Relaxed crystal structures

MgBeSi2As4 (I-4), relaxed in r2SCANh:
{"group": "I-4", "cell": {"a": 5.571, "c": 10.841}, "sites": [["Mg", "2a", 0, 0, 0], ["Be", "2c", 0, 0.5, 0.25], ["Si", "2b", 0, 0, 0.5], ["Si", "2d", 0, 0.5, 0.75], ["As", "8g", 0.23, 0.2402, 0.3664]]}

Si3As4 (P-43m), relaxed in r2SCANh:
{"group": "P-43m", "cell": {"a": 5.322}, "sites": [["Si", "3c", 0, 0.5, 0.5], ["As", "4e", 0.2249, 0.2249, 0.2249]]}

Mg2Si (Fm-3m), relaxed in r2SCANh:
{"group": "Fm-3m", "cell": {"a": 6.332}, "sites": [["Mg", "8c", 0.25, 0.25, 0.25], ["Si", "4a", 0, 0, 0]]}

MgBe2As2 (P-3m1), relaxed in r2SCANh:
{"group": "P-3m1", "cell": {"a": 3.775, "c": 6.407}, "sites": [["Mg", "1a", 0, 0, 0], ["Be", "2d", "1/3", "2/3", 0.3742], ["As", "2d", "1/3", "2/3", 0.736]]}

Be3As2 (P-3m1), relaxed in r2SCANh:
{"group": "P-3m1", "cell": {"a": 3.638, "c": 5.971}, "sites": [["Be", "1a", 0, 0, 0], ["Be", "2d", "1/3", "2/3", 0.3832], ["As", "2d", "1/3", "2/3", 0.7642]]}

BeSiAs2 (I-42d), relaxed in r2SCANh:
{"group": "I-42d", "cell": {"a": 5.326, "c": 10.624}, "sites": [["Be", "4a", 0, 0, 0], ["Si", "4b", 0, 0, 0.5], ["As", "8d", 0.2336, 0.25, 0.125]]}

Mg3As2 (P-3m1), relaxed in r2SCANh:
{"group": "P-3m1", "cell": {"a": 4.257, "c": 6.725}, "sites": [["Mg", "1a", 0, 0, 0], ["Mg", "2d", "1/3", "2/3", 0.3577], ["As", "2d", "1/3", "2/3", 0.7666]]}

MgSiAs2 (I-42d), relaxed in r2SCANh:
{"group": "I-42d", "cell": {"a": 5.905, "c": 10.664}, "sites": [["Mg", "4a", 0, 0, 0], ["Si", "4b", 0, 0, 0.5], ["As", "8d", 0.2869, 0.25, 0.125]]}
